Relaxed surfaces of InSnSb (P3m1)

Miller indices refer to the conventional cell with roughly a = 4.4 Å, c = 5.4 Å. A slab's termination, or an adsorbate's site, needn't be the most stable one. Unless it was free, the lattice is the bulk crystal's, which may come from another functional.

A (01-11) slab (5 In, 5 Sb and 5 Sn atoms), relaxed in r2SCAN+rVV10 with the first 3 atoms held:
15
Lattice="4.2812 0 0 -2.1406 6.5816 0 0 0 26.6832" pbc="T T F"
Sn 2.141 6.493 13.297
Sb 2.141 1.974 13.386
In 0 4.185 13.375
Sb 0 4.533 7.041
In 0 0.233 7.316
Sn 2.141 2.547 7.418
Sn 0 4.415 9.971
In 2.141 2.071 10.358
Sb 2.141 6.464 10.378
Sn 2.141 2.256 16.324
Sb 0 4.319 16.446
In 2.141 6.562 16.737
In 2.141 1.824 19.375
Sn 0 4.249 19.382
Sb 2.141 6.319 19.735

A (0001) slab (3 In, 3 Sb and 3 Sn atoms), relaxed in r2SCAN+rVV10 with the first 3 atoms held:
9
Lattice="4.2812 0 0 -2.1406 3.7077 0 0 0 28.7026" pbc="T T F"
Sn 0 2.472 12.608
Sb 2.141 1.236 14.261
In 0 0 16.095
Sn 0 2.472 7.152
Sb 2.141 1.236 8.765
In 0 0 10.641
Sn 0 2.472 18.076
Sb 2.141 1.236 19.699
In 0 0 21.639

A (01-12) slab (7 In, 7 Sb and 7 Sn atoms), relaxed in r2SCAN+rVV10 with the first 7 atoms held:
21
Lattice="4.2812 0 0 0 9.1955 0 0 0 28.8455" pbc="T T F"
Sb 2.141 3.904 12.303
Sn 0 1.93 12.905
In 2.141 8.975 13.748
Sb 0 6.894 14.495
Sn 2.141 4.92 15.098
In 0 2.769 15.94
Sb 2.141 0.689 16.688
In 0 0.056 7.204
Sb 2.141 7.003 7.718
Sn 0 5.284 8.736
In 2.141 3.026 9.275
Sb 0 0.947 10.137
Sn 2.141 8.104 10.448
In 0 5.968 11.62
Sn 0 7.913 17.239
In 2.141 5.909 18.345
Sb 0 3.707 18.836
Sn 2.141 1.759 19.437
In 0 8.692 20.208
Sb 2.141 6.806 21.202
Sn 0 4.821 21.584

A (02-21) slab (9 In, 9 Sb and 9 Sn atoms), relaxed in r2SCAN+rVV10 with the first 11 atoms held:
27
Lattice="4.2812 0 0 -2.1406 11.4903 0 0 0 29.5917" pbc="T T F"
In 0 7.548 11.894
Sn 2.141 9.794 12.434
Sb 2.141 0.267 13.07
In 0 2.402 13.648
Sn 2.141 4.647 14.189
Sb 0 6.611 14.825
In 2.141 8.745 15.403
Sn 0 10.99 15.943
Sb 0 1.464 16.58
In 2.141 3.598 17.158
Sn 0 5.843 17.698
Sn 2.141 2.209 7.489
Sb 0 4.19 7.671
In 2.141 6.379 8.419
Sn 0 8.61 9.104
Sb 2.141 10.529 9.577
In 2.141 1.21 10.269
Sn 0 3.55 10.516
Sb 2.141 5.449 11.345
Sb 2.141 7.829 18.296
In 0 9.886 19.217
Sn 0 0.721 19.377
Sb 2.141 2.664 20.101
In 0 4.7 20.536
Sn 2.141 7.075 21.142
Sb 0 8.881 22.055
In 2.141 11.053 22.217
